Relaxed structures from a DFT study of these cases:
- methoxo(methyl)bis(methylcyclopentadienyl)hafnium adsorbed on β-Si3N4(0001) with 6.0 OH and 6.0 NH per nm²
- the reaction O-H* + Hf(MeCp)2Me(OMe) → O-Hf(MeCp)2Me* + MeOH (Hf(MeCp)2Me(OMe) = methoxo(methyl)bis(methylcyclopentadienyl)hafnium) on β-Si3N4(0001) with 6.0 OH and 6.0 NH per nm²
- the reaction O-H* + Hf(MeCp)2Me(OMe) → O-Hf(MeCp)2(OMe)* + CH4 (Hf(MeCp)2Me(OMe) = methoxo(methyl)bis(methylcyclopentadienyl)hafnium) on β-Si3N4(0001) with 6.0 OH and 6.0 NH per nm²

They can include metastable forms and reference structures, such as a clean host or a free molecule. Learned potentials proposed many of the starting structures, and made any amorphous part.

A slab (C14H56HfN60O10Si45), relaxed in r2SCAN+rVV10 with the first 60 atoms held:
186
Lattice="13.1581 0 0 -6.5791 11.3953 0 0 0 30" pbc="T T F"
H 10.907 0.976 6
H 6.859 1.361 6
H 1.971 1.461 6
H 4.328 4.775 6
H 0.28 5.159 6
H 8.55 5.26 6
H -2.251 8.573 6
H 6.859 8.958 6
H 1.971 9.058 6
H 4.546 1.866 6.36
H -0.657 2.727 6.36
H 9.268 3.005 6.359
H -2.033 5.664 6.36
H 5.922 6.525 6.36
H 2.69 6.803 6.359
H 4.546 9.463 6.36
H -0.657 10.323 6.36
H -3.89 10.602 6.359
N 8.772 0 7.197
Si 10.487 0.212 7.197
Si 7.731 1.378 7.197
Si 1.52 2.207 7.197
N -0.203 2.392 7.197
N 4.609 2.426 7.197
N 8.752 2.779 7.197
N 2.193 3.798 7.197
Si 3.908 4.011 7.197
Si 1.152 5.177 7.197
Si 8.099 6.006 7.197
N -1.97 6.225 7.197
N 6.376 6.19 7.197
N 2.173 6.577 7.197
N -4.386 7.597 7.197
Si -2.672 7.809 7.197
Si 7.731 8.975 7.197
Si 1.52 9.804 7.197
N -0.203 9.989 7.197
N 4.609 10.023 7.197
N -4.406 10.375 7.197
N 4.386 0 8.649
N 10.985 1.02 8.649
N 1.97 1.372 8.649
N 6.782 1.406 8.649
Si 5.059 1.591 8.649
Si -1.152 2.42 8.649
Si 9.251 3.586 8.649
N -2.193 3.798 8.649
N 4.406 4.818 8.649
N 0.203 5.205 8.649
N 8.549 5.171 8.649
Si -1.52 5.39 8.649
Si 5.427 6.218 8.649
Si 2.672 7.384 8.649
N 4.386 7.597 8.649
N -2.173 8.617 8.649
N 1.97 8.969 8.649
N 6.782 9.003 8.649
Si 5.059 9.188 8.649
Si -1.152 10.017 8.649
Si -3.908 11.183 8.649
N 8.771 -0.001 10.119
Si 10.491 0.198 10.096
Si 7.739 1.39 10.098
Si 1.504 2.211 10.097
N -0.221 2.396 10.101
N 4.612 2.409 10.099
N 8.765 2.791 10.099
N 2.193 3.8 10.119
Si 3.913 3.998 10.098
Si 1.162 5.191 10.098
Si 8.085 6.008 10.097
N -1.965 6.206 10.101
N 6.359 6.197 10.1
N 2.188 6.591 10.102
N -4.385 7.597 10.114
Si -2.665 7.794 10.097
Si 7.739 8.986 10.099
Si 1.504 9.806 10.098
N -0.221 9.996 10.099
N 4.616 10.005 10.104
N -4.396 10.389 10.101
N 10.983 1.001 11.542
N 1.946 1.38 11.548
N 6.796 1.428 11.548
N 4.418 4.795 11.549
N 8.526 5.173 11.546
N -2.161 8.592 11.546
Si 5.076 1.586 11.561
Si -1.163 2.401 11.566
Si 9.246 3.603 11.562
N 0.222 5.226 11.55
Si -1.499 5.383 11.564
Si 5.416 6.207 11.563
Si 2.667 7.406 11.566
N 1.94 8.973 11.55
N 6.8 9.017 11.554
Si 5.08 9.192 11.576
Si -1.167 10.005 11.56
Si -3.92 11.204 11.564
N 4.38 0 11.661
N -2.191 3.796 11.666
N 4.388 7.601 11.67
Si 10.465 0.228 13.009
Si 7.726 1.362 13.015
Si 1.541 2.22 13.016
N -0.159 2.409 12.966
N 4.569 2.442 12.968
N 8.751 2.739 12.971
Si 3.894 4.019 13.014
Si 1.153 5.157 13.017
Si 8.121 6.016 13.01
N -2.004 6.243 12.971
N 6.416 6.212 12.968
N 2.177 6.534 12.971
Si -2.683 7.818 13.011
Si 7.732 8.955 13.016
Si 1.532 9.817 13.015
N -0.173 10.023 12.965
N 4.584 10.066 12.97
N -4.412 10.337 12.975
N 8.766 0.003 13.14
N 2.197 3.802 13.142
N -4.378 7.595 13.125
H 4.095 1.823 13.626
H 9.527 2.637 13.625
H -2.47 5.624 13.633
H 2.945 6.445 13.636
H 6.115 6.925 13.632
H -3.64 10.251 13.636
H -0.476 10.74 13.624
H -0.487 3.083 13.656
H 4.237 9.468 13.718
H 6.014 1.96 14.236
H 8.453 4.24 14.241
H 5.276 5.2 14.222
H -0.55 5.76 14.25
H 1.853 8.03 14.231
H -1.311 9.009 14.227
H 1.866 0.466 14.297
O 10.88 1.132 14.303
O 6.745 1.326 14.321
H 11.825 1.335 14.347
O 2.092 1.408 14.322
O 4.364 4.877 14.32
O 0.178 5.123 14.326
O 8.639 5.19 14.321
O -2.225 8.688 14.316
O 2.017 8.983 14.328
O 6.823 8.819 14.357
H 6.148 9.457 14.617
H 4.384 7.609 14.746
C 4.438 7.616 15.844
H -4.418 9.87 15.912
H -6.392 11.371 15.997
H 5.203 6.884 16.138
H 2.384 10.743 16.092
H 3.468 7.259 16.216
O 4.729 8.892 16.308
H 11.904 0.86 16.523
H 9.541 0.965 16.491
H 7.365 7.653 16.595
C 9.02 0.094 16.886
C 12.743 0.255 16.871
C -4.216 10.087 16.962
H 7.997 0.397 17.127
H -4.235 11.167 17.11
H -3.203 9.733 17.17
H 0.22 0.899 17.489
C 7.316 8.163 17.545
C -5.195 9.382 17.838
Hf 5.412 9.802 17.913
H 2.406 8.841 18.136
C 3.126 10.939 18.091
C 2.989 9.626 18.596
C 6.577 7.756 18.684
H 10.9 1.26 18.847
H 5.977 6.861 18.769
C 10.585 0.234 18.964
C -5.544 9.732 19.172
C 6.79 8.717 19.7
H -5.21 10.619 19.692
C 3.775 9.502 19.765
C 4.399 10.754 19.999
H 3.866 8.618 20.376
H 6.374 8.693 20.694
H 5.066 10.99 20.814

A slab (C13H52HfN60O9Si45), relaxed in r2SCAN+rVV10 with the first 60 atoms held:
180
Lattice="13.1581 0 0 -6.5791 11.3953 0 0 0 30" pbc="T T F"
H 10.907 0.976 6
H 6.859 1.361 6
H 1.971 1.461 6
H 4.328 4.775 6
H 0.28 5.159 6
H 8.55 5.26 6
H -2.251 8.573 6
H 6.859 8.958 6
H 1.971 9.058 6
H 4.546 1.866 6.36
H -0.657 2.727 6.36
H 9.268 3.005 6.359
H -2.033 5.664 6.36
H 5.922 6.525 6.36
H 2.69 6.803 6.359
H 4.546 9.463 6.36
H -0.657 10.323 6.36
H -3.89 10.602 6.359
N 8.772 0 7.197
Si 10.487 0.212 7.197
Si 7.731 1.378 7.197
Si 1.52 2.207 7.197
N -0.203 2.392 7.197
N 4.609 2.426 7.197
N 8.752 2.779 7.197
N 2.193 3.798 7.197
Si 3.908 4.011 7.197
Si 1.152 5.177 7.197
Si 8.099 6.006 7.197
N -1.97 6.225 7.197
N 6.376 6.19 7.197
N 2.173 6.577 7.197
N -4.386 7.597 7.197
Si -2.672 7.809 7.197
Si 7.731 8.975 7.197
Si 1.52 9.804 7.197
N -0.203 9.989 7.197
N 4.609 10.023 7.197
N -4.406 10.375 7.197
N 4.386 0 8.649
N 10.985 1.02 8.649
N 1.97 1.372 8.649
N 6.782 1.406 8.649
Si 5.059 1.591 8.649
Si -1.152 2.42 8.649
Si 9.251 3.586 8.649
N -2.193 3.798 8.649
N 4.406 4.818 8.649
N 0.203 5.205 8.649
N 8.549 5.171 8.649
Si -1.52 5.39 8.649
Si 5.427 6.218 8.649
Si 2.672 7.384 8.649
N 4.386 7.597 8.649
N -2.173 8.617 8.649
N 1.97 8.969 8.649
N 6.782 9.003 8.649
Si 5.059 9.188 8.649
Si -1.152 10.017 8.649
Si -3.908 11.183 8.649
N 8.772 0.002 10.116
Si 10.492 0.199 10.097
Si 7.738 1.388 10.099
Si 1.507 2.209 10.097
N -0.219 2.4 10.098
N 4.613 2.404 10.103
N 8.767 2.785 10.094
N 2.192 3.799 10.119
Si 3.914 3.993 10.097
Si 1.161 5.19 10.098
Si 8.085 6.01 10.09
N -1.965 6.213 10.103
N 6.36 6.196 10.095
N 2.19 6.587 10.097
N -4.387 7.598 10.119
Si -2.667 7.804 10.123
Si 7.741 8.988 10.097
Si 1.506 9.807 10.091
N -0.223 9.984 10.107
N 4.621 10.01 10.099
N -4.394 10.389 10.101
N 10.998 0.998 11.547
N 4.419 4.792 11.545
N 8.519 5.163 11.53
Si 2.679 7.41 11.549
N 1.987 8.987 11.524
N 6.804 9.023 11.549
N 1.946 1.378 11.551
N 6.798 1.422 11.552
Si 5.078 1.574 11.567
Si -1.165 2.41 11.558
Si 9.247 3.595 11.553
N 0.22 5.24 11.551
Si -1.503 5.394 11.566
Si 5.415 6.203 11.555
N -2.185 8.586 11.602
Si 5.085 9.189 11.561
Si -1.161 9.981 11.581
Si -3.911 11.199 11.567
N -2.192 3.802 11.658
N 4.396 7.599 11.656
N -2.192 11.384 11.665
N -0.134 9.941 12.94
Si 10.478 0.224 13.015
Si 7.723 1.344 13.023
Si 1.535 2.235 13.006
N -0.169 2.431 12.966
N 4.566 2.441 12.969
N 8.765 2.719 12.957
Si 3.893 4.019 13.01
Si 1.157 5.177 13.013
Si 8.109 6.003 12.985
N -2.014 6.225 12.99
N 6.407 6.212 12.962
N 2.2 6.542 12.963
Si 7.74 8.946 13.01
Si 1.556 9.808 12.995
N 4.587 10.046 12.974
N -4.403 10.327 12.968
N 2.193 3.817 13.13
N 8.766 7.576 13.137
Si -2.673 7.817 13.105
N 2.202 11.393 13.146
H 4.105 1.824 13.638
H 9.543 2.614 13.608
H -0.472 3.15 13.623
H -2.502 5.584 13.615
H 2.99 6.413 13.597
H 6.113 6.937 13.616
H 4.091 9.428 13.618
H -3.666 10.301 13.67
H -0.634 10.028 13.818
H 8.44 4.168 14.116
H 2.004 8.011 14.122
H 11.851 1.418 14.225
H 6.026 1.985 14.234
H 5.268 5.203 14.23
H -0.584 5.766 14.176
H 6.018 9.543 14.215
O 10.938 1.099 14.316
O 6.773 1.374 14.345
O 2.064 1.47 14.339
O 4.352 4.89 14.314
O 8.61 5.119 14.266
O 0.174 5.167 14.318
O 6.758 8.918 14.32
O 2.154 8.965 14.259
H 1.875 0.525 14.391
O -2.241 8.556 14.48
H 0.237 10.599 15.533
H 3.93 0.073 15.647
H 8.518 6.935 15.564
H 0.562 7.903 15.727
H -4.234 10.67 15.814
H -2.713 5.081 15.872
C -3.258 10.821 16.289
C -0.029 9.959 16.359
C 8.896 7.269 16.51
C 0.171 8.566 16.48
Hf -2.303 8.817 16.51
C -2.533 5.351 16.911
H 7.701 9.092 16.889
H 5.502 1.069 17.051
H -1.454 5.409 17.073
C -4.695 8.405 17.217
H -3.455 11.382 17.206
C -3.235 6.627 17.258
H 10.25 4.528 17.524
C -0.581 10.442 17.572
C -0.273 8.173 17.759
C 5.776 0.478 17.924
H -0.239 7.171 18.155
H 6.698 0.902 18.329
C -3.071 7.378 18.448
C -3.944 8.485 18.412
C -0.742 9.333 18.429
H 4.998 0.592 18.679
H -2.374 7.149 19.239
H -4.026 9.255 19.165
H -1.141 9.372 19.432

A slab (C13H52HfN60O9Si45), relaxed in r2SCAN+rVV10 with the first 60 atoms held:
180
Lattice="13.1581 0 0 -6.5791 11.3953 0 0 0 30" pbc="T T F"
H 10.907 0.976 6
H 6.859 1.361 6
H 1.971 1.461 6
H 4.328 4.775 6
H 0.28 5.159 6
H 8.55 5.26 6
H -2.251 8.573 6
H 6.859 8.958 6
H 1.971 9.058 6
H 4.546 1.866 6.36
H -0.657 2.727 6.36
H 9.268 3.005 6.359
H -2.033 5.664 6.36
H 5.922 6.525 6.36
H 2.69 6.803 6.359
H 4.546 9.463 6.36
H -0.657 10.323 6.36
H -3.89 10.602 6.359
N 8.772 0 7.197
Si 10.487 0.212 7.197
Si 7.731 1.378 7.197
Si 1.52 2.207 7.197
N -0.203 2.392 7.197
N 4.609 2.426 7.197
N 8.752 2.779 7.197
N 2.193 3.798 7.197
Si 3.908 4.011 7.197
Si 1.152 5.177 7.197
Si 8.099 6.006 7.197
N -1.97 6.225 7.197
N 6.376 6.19 7.197
N 2.173 6.577 7.197
N -4.386 7.597 7.197
Si -2.672 7.809 7.197
Si 7.731 8.975 7.197
Si 1.52 9.804 7.197
N -0.203 9.989 7.197
N 4.609 10.023 7.197
N -4.406 10.375 7.197
N 4.386 0 8.649
N 10.985 1.02 8.649
N 1.97 1.372 8.649
N 6.782 1.406 8.649
Si 5.059 1.591 8.649
Si -1.152 2.42 8.649
Si 9.251 3.586 8.649
N -2.193 3.798 8.649
N 4.406 4.818 8.649
N 0.203 5.205 8.649
N 8.549 5.171 8.649
Si -1.52 5.39 8.649
Si 5.427 6.218 8.649
Si 2.672 7.384 8.649
N 4.386 7.597 8.649
N -2.173 8.617 8.649
N 1.97 8.969 8.649
N 6.782 9.003 8.649
Si 5.059 9.188 8.649
Si -1.152 10.017 8.649
Si -3.908 11.183 8.649
N 8.771 0.002 10.115
Si 10.49 0.201 10.095
Si 7.739 1.391 10.099
Si 1.507 2.207 10.099
N -0.217 2.402 10.096
N 4.613 2.402 10.105
N 8.768 2.788 10.097
N 2.193 3.797 10.122
Si 3.914 3.991 10.099
Si 1.161 5.189 10.097
Si 8.083 6.009 10.094
N -1.963 6.215 10.104
N 6.357 6.193 10.1
N 2.188 6.588 10.099
N -4.387 7.597 10.115
Si -2.667 7.804 10.115
Si 7.742 8.987 10.09
Si 1.506 9.807 10.093
N -0.223 9.983 10.108
N 4.612 10.009 10.094
N -4.389 10.386 10.099
N 11 1.005 11.54
N 1.947 1.369 11.548
N 0.22 5.232 11.549
N 8.52 5.167 11.54
N 1.978 8.983 11.53
N 6.793 9.025 11.529
N 6.802 1.427 11.553
Si 5.082 1.575 11.572
Si -1.161 2.415 11.556
Si 9.249 3.602 11.557
N 4.414 4.787 11.551
Si -1.502 5.399 11.569
Si 5.41 6.197 11.561
Si 2.667 7.403 11.561
N -2.185 8.593 11.587
Si 5.074 9.185 11.553
Si -1.153 9.981 11.587
Si -3.905 11.193 11.564
N -2.19 3.808 11.662
N 4.388 7.594 11.664
N -2.185 11.382 11.674
Si 10.484 0.234 13.008
Si 7.734 1.36 13.02
Si 1.538 2.212 13.013
N -0.165 2.426 12.961
N 4.576 2.437 12.976
N 8.764 2.74 12.964
Si 3.896 4.01 13.02
Si 1.155 5.15 13.012
Si 8.105 6.006 12.998
N -2.011 6.245 12.995
N 6.401 6.198 12.971
N 2.177 6.531 12.971
Si 7.72 8.943 12.989
Si 1.567 9.822 12.995
N -0.126 9.95 12.954
N 4.583 10.052 12.961
N -4.408 10.322 12.971
N 8.789 0.012 13.131
N 2.197 3.793 13.149
N 8.751 7.582 13.115
Si -2.693 7.832 13.078
H 9.54 2.636 13.618
H -0.461 3.148 13.617
H -2.509 5.61 13.621
H 2.956 6.425 13.622
H 6.107 6.931 13.618
H 4.078 9.441 13.606
H -3.632 10.214 13.626
H 4.143 1.815 13.659
H -0.585 10.252 13.807
H 5.964 9.528 14.14
H 1.881 0.41 14.181
H 11.861 1.417 14.224
H 8.46 4.226 14.215
H 5.262 5.205 14.232
H -0.609 5.701 14.154
H 2.019 8.073 14.25
O 10.946 1.101 14.312
O 2.032 1.363 14.315
H 6.06 1.973 14.303
O 4.349 4.885 14.322
O 0.144 5.095 14.294
O 8.631 5.18 14.312
O 6.702 8.902 14.265
O 2.204 9.023 14.272
O 6.81 1.363 14.356
O -2.321 8.64 14.422
H 0.204 7.602 14.961
H 8.235 7.412 15.697
H -1.08 11.355 15.702
H 3.744 0.142 15.883
C 0.026 7.835 15.997
H -5.086 10.078 15.966
H 0.796 9.911 16.196
C -1.94 11.074 16.315
Hf -2.205 8.847 16.435
C -4.565 7.992 16.531
C 0.301 9.059 16.634
H -0.973 5.983 16.734
C -4.643 9.394 16.671
C -0.645 6.996 16.917
H 9.464 5.419 17.038
H 4.789 0.165 17.284
C -3.912 7.456 17.667
C -4.047 9.74 17.905
C 9.419 6.001 17.96
C -0.17 8.984 17.973
C -0.736 7.702 18.142
H -3.942 10.739 18.297
H 8.568 5.63 18.538
H -2.84 5.799 18.543
C -3.604 8.552 18.521
H 0.133 11.017 18.573
C -0.011 10.034 19.021
H -1.16 7.323 19.058
H -3.124 8.484 19.485
H 0.862 9.823 19.644
H -0.879 10.084 19.682

A slab (C13H52HfN60O10Si45), relaxed in r2SCAN+rVV10 with the first 60 atoms held:
181
Lattice="13.1581 0 0 -6.5791 11.3953 0 0 0 30" pbc="T T F"
H 10.907 0.976 6
H 6.859 1.361 6
H 1.971 1.461 6
H 4.328 4.775 6
H 0.28 5.159 6
H 8.55 5.26 6
H -2.251 8.573 6
H 6.859 8.958 6
H 1.971 9.058 6
H 4.546 1.866 6.36
H -0.657 2.727 6.36
H 9.269 3.005 6.359
H -2.033 5.664 6.36
H 5.922 6.525 6.36
H 2.689 6.803 6.359
H 4.546 9.463 6.36
H -0.657 10.323 6.36
H -3.89 10.602 6.359
N 8.772 0 7.197
Si 10.487 0.212 7.197
Si 7.731 1.379 7.197
Si 1.52 2.207 7.197
N -0.203 2.392 7.197
N 4.609 2.426 7.197
N 8.752 2.779 7.197
N 2.193 3.798 7.197
Si 3.908 4.011 7.197
Si 1.152 5.177 7.197
Si 8.099 6.006 7.197
N -1.97 6.225 7.197
N 6.376 6.191 7.197
N 2.173 6.577 7.197
N -4.386 7.597 7.197
Si -2.672 7.809 7.197
Si 7.731 8.975 7.197
Si 1.52 9.804 7.197
N -0.203 9.989 7.197
N 4.609 10.023 7.197
N -4.406 10.375 7.197
N 4.386 0 8.649
N 10.985 1.02 8.649
N 1.97 1.372 8.649
N 6.783 1.406 8.649
Si 5.059 1.591 8.649
Si -1.152 2.42 8.649
Si 9.251 3.586 8.649
N -2.193 3.799 8.649
N 4.406 4.818 8.649
N 0.203 5.205 8.649
N 8.549 5.171 8.649
Si -1.52 5.389 8.649
Si 5.427 6.218 8.649
Si 2.672 7.384 8.649
N 4.386 7.597 8.649
N -2.173 8.617 8.649
N 1.97 8.969 8.649
N 6.782 9.003 8.649
Si 5.059 9.188 8.649
Si -1.152 10.017 8.649
Si -3.908 11.183 8.649
N 8.773 0.003 10.116
Si 10.493 0.2 10.097
Si 7.739 1.39 10.098
Si 1.505 2.207 10.098
N -0.219 2.399 10.098
N 4.614 2.404 10.103
N 8.77 2.786 10.093
N 2.193 3.796 10.122
Si 3.914 3.993 10.097
Si 1.162 5.188 10.099
Si 8.082 6.009 10.091
N -1.96 6.215 10.102
N 6.356 6.195 10.097
N 2.186 6.589 10.099
N 8.768 7.596 10.117
Si -2.669 7.802 10.116
Si 7.739 8.986 10.096
Si 1.509 9.808 10.093
N -0.221 9.987 10.107
N 4.619 10.009 10.098
N -4.394 10.387 10.098
N 11.002 0.996 11.548
N 1.938 1.369 11.55
Si 9.255 3.602 11.548
N 4.413 4.79 11.549
N 8.518 5.164 11.531
N 1.991 8.992 11.53
N 6.8 9.027 11.55
N 6.8 1.425 11.551
Si 5.079 1.575 11.566
Si -1.163 2.412 11.559
N 0.224 5.227 11.555
Si -1.496 5.399 11.567
Si 5.41 6.201 11.557
Si 2.669 7.409 11.557
N -2.194 8.595 11.584
Si 5.079 9.185 11.561
Si -1.163 9.983 11.577
Si -3.909 11.196 11.561
N -2.186 3.807 11.655
N 4.39 7.596 11.66
N -2.192 11.386 11.661
N 8.785 2.719 12.946
N -0.142 9.949 12.94
Si 10.476 0.224 13.014
Si 7.733 1.357 13.017
Si 1.534 2.217 13.013
N -0.17 2.429 12.968
N 4.561 2.439 12.967
Si 3.889 4.017 13.016
Si 1.157 5.164 13.02
Si 8.108 6.001 12.991
N -2.006 6.246 12.977
N 6.405 6.214 12.961
N 2.181 6.535 12.961
Si 7.735 8.943 13.01
Si 1.544 9.814 12.996
N 4.58 10.042 12.974
N -4.394 10.322 12.975
N 8.779 0 13.144
N 8.761 7.576 13.137
Si -2.68 7.824 13.081
N 2.191 3.797 13.154
H 4.112 1.819 13.642
H 9.557 2.624 13.605
H -0.474 3.149 13.623
H -2.445 5.602 13.631
H 2.941 6.469 13.637
H 6.106 6.935 13.617
H 4.094 9.421 13.62
H -3.606 10.209 13.615
H -0.645 9.912 13.82
H 1.884 0.401 14.143
H 8.434 4.169 14.125
H 11.853 1.408 14.227
H 6.054 2.06 14.216
H 5.27 5.2 14.227
H 6.021 9.548 14.225
O 10.94 1.089 14.32
O 2.035 1.353 14.305
O 6.791 1.44 14.338
O 4.356 4.883 14.32
O 0.199 5.135 14.347
O 8.597 5.12 14.273
H -0.465 5.842 14.341
H 1.821 8.062 14.277
O 6.759 8.921 14.324
O 2.101 8.99 14.294
O -2.264 8.643 14.409
H 5.005 0.029 15.009
H -2.582 5.51 15.743
H 8.47 7.196 15.695
H 1.141 10.518 15.855
C -1.727 11.079 16.02
H -3.959 11.029 16.217
O -0.132 7.954 16.365
Hf -1.956 8.596 16.443
C -2.847 6.223 16.506
H 1.455 6.657 16.485
C -3.976 7.085 16.494
H 1.861 8.381 16.632
H 7.597 0.64 16.724
C -2.985 10.867 16.654
C 0.77 10.973 16.772
C 1.122 7.62 16.889
C -0.699 10.804 16.948
H -0.359 5.298 17.372
H 1.307 10.531 17.611
C -2.176 6.374 17.739
C -3.985 7.795 17.702
H 1.084 7.532 17.98
H -4.724 8.525 17.991
C -2.73 10.459 17.975
C -1.329 10.372 18.143
C -1.019 5.558 18.201
C -2.855 7.381 18.463
H -1.38 4.625 18.641
H -3.469 10.239 18.728
H -0.434 6.074 18.963
H -0.81 10.08 19.046
H -2.585 7.733 19.449

A slab (C13H52HfN60O10Si45), relaxed in r2SCAN+rVV10 with the first 60 atoms held:
181
Lattice="13.1581 0 0 -6.5791 11.3953 0 0 0 30" pbc="T T F"
H 10.907 0.976 6
H 6.859 1.361 6
H 1.971 1.461 6
H 4.328 4.775 6
H 0.28 5.159 6
H 8.55 5.26 6
H -2.251 8.573 6
H 6.859 8.958 6
H 1.971 9.058 6
H 4.546 1.866 6.36
H -0.657 2.727 6.36
H 9.268 3.005 6.359
H -2.033 5.664 6.36
H 5.922 6.525 6.36
H 2.69 6.803 6.359
H 4.546 9.463 6.36
H -0.657 10.323 6.36
H -3.89 10.602 6.359
N 8.772 0 7.197
Si 10.487 0.212 7.197
Si 7.731 1.378 7.197
Si 1.52 2.207 7.197
N -0.203 2.392 7.197
N 4.609 2.426 7.197
N 8.752 2.779 7.197
N 2.193 3.798 7.197
Si 3.908 4.011 7.197
Si 1.152 5.177 7.197
Si 8.099 6.006 7.197
N -1.97 6.225 7.197
N 6.376 6.19 7.197
N 2.173 6.577 7.197
N -4.386 7.597 7.197
Si -2.672 7.809 7.197
Si 7.731 8.975 7.197
Si 1.52 9.804 7.197
N -0.203 9.989 7.197
N 4.609 10.023 7.197
N -4.406 10.375 7.197
N 4.386 0 8.649
N 10.985 1.02 8.649
N 1.97 1.372 8.649
N 6.782 1.406 8.649
Si 5.059 1.591 8.649
Si -1.152 2.42 8.649
Si 9.251 3.586 8.649
N -2.193 3.798 8.649
N 4.406 4.818 8.649
N 0.203 5.205 8.649
N 8.549 5.171 8.649
Si -1.52 5.39 8.649
Si 5.427 6.218 8.649
Si 2.672 7.384 8.649
N 4.386 7.597 8.649
N -2.173 8.617 8.649
N 1.97 8.969 8.649
N 6.782 9.003 8.649
Si 5.059 9.188 8.649
Si -1.152 10.017 8.649
Si -3.908 11.183 8.649
N 8.774 0.007 10.116
Si 10.494 0.2 10.098
Si 7.74 1.395 10.097
Si 1.507 2.207 10.098
N -0.218 2.394 10.098
N 4.615 2.405 10.102
N 8.77 2.791 10.096
N 2.198 3.793 10.117
Si 3.916 3.994 10.099
Si 1.164 5.182 10.099
Si 8.079 6.007 10.095
N -1.96 6.215 10.099
N 6.355 6.197 10.098
N 2.18 6.591 10.101
N 8.766 7.595 10.12
Si -2.672 7.801 10.11
Si 7.738 8.987 10.098
Si 1.511 9.812 10.095
N -0.22 9.987 10.103
N 4.618 10.009 10.1
N -4.395 10.387 10.099
N 6.801 1.433 11.549
N 4.415 4.793 11.549
N 8.516 5.168 11.54
N 1.988 9.001 11.54
N 11.008 0.99 11.551
N 1.936 1.368 11.552
Si 5.081 1.584 11.567
Si -1.161 2.408 11.559
Si 9.255 3.608 11.554
N 0.227 5.19 11.55
Si -1.489 5.389 11.556
Si 5.405 6.207 11.558
Si 2.656 7.41 11.563
N -2.205 8.607 11.572
N 6.798 9.03 11.554
Si 5.074 9.182 11.561
Si -1.168 9.989 11.564
Si -3.91 11.198 11.56
N -2.185 3.8 11.652
N 4.381 7.599 11.659
N -2.193 11.393 11.666
N -1.996 6.258 12.93
N 2.146 6.541 12.945
N -0.147 9.973 12.924
Si 10.476 0.222 13.015
Si 7.736 1.361 13.011
Si 1.538 2.217 13.016
N -0.169 2.423 12.975
N 4.564 2.449 12.967
N 8.779 2.728 12.954
Si 3.885 4.031 13.018
Si 1.152 5.167 13.022
Si 8.111 6.006 13.004
N 6.407 6.231 12.955
Si 7.735 8.945 13.013
Si 1.536 9.821 13.001
N 4.572 10.036 12.979
N -4.394 10.324 12.975
N 8.782 0.007 13.135
N 2.19 3.794 13.145
Si -2.674 7.808 13.055
N 8.767 7.585 13.156
H 4.107 1.83 13.635
H 9.55 2.636 13.614
H -0.485 3.134 13.633
H 6.098 6.938 13.62
H 4.11 9.408 13.635
H -3.608 10.218 13.616
H -2.116 5.657 13.734
H 2.78 6.657 13.728
H -0.622 10.195 13.788
H 8.394 4.176 14.145
H 1.875 0.408 14.171
H 11.862 1.401 14.216
H 6.055 2.031 14.229
H 5.271 5.198 14.234
H 6.026 9.563 14.225
O 10.95 1.08 14.324
O 2.043 1.358 14.315
O 6.789 1.404 14.334
O 4.358 4.878 14.331
O 8.546 5.127 14.304
O 6.763 8.936 14.332
O 2.017 9.029 14.348
O 0.211 5.133 14.363
O -2.206 8.581 14.403
H -0.013 6.002 14.746
H 1.357 8.388 14.669
H -1.795 11.313 15.003
H -2.727 5.423 15.605
H 8.6 7.345 15.917
O 0.144 7.544 15.915
H 0.651 10.659 15.9
C -1.559 10.919 15.98
H 1.743 6.285 16.273
Hf -1.637 8.411 16.316
C -2.76 6.127 16.419
C -0.277 10.569 16.446
C -3.76 7.114 16.607
H 2.041 8.003 16.612
C 1.297 7.203 16.67
H -0.241 4.903 16.928
H -3.562 10.82 16.947
C -2.496 10.654 17.002
C -1.906 6.122 17.543
H 1.056 7.037 17.722
C -0.845 5.11 17.812
C -3.502 7.755 17.83
C -0.402 10.111 17.786
H -1.317 4.168 18.107
C -1.772 10.177 18.123
H 1.651 9.628 18.186
H -4.084 8.554 18.26
C -2.337 7.161 18.398
H -0.187 5.412 18.627
C 0.716 9.78 18.721
H -2.19 9.916 19.083
H 0.512 8.886 19.315
H -1.892 7.412 19.351
H 0.868 10.605 19.423
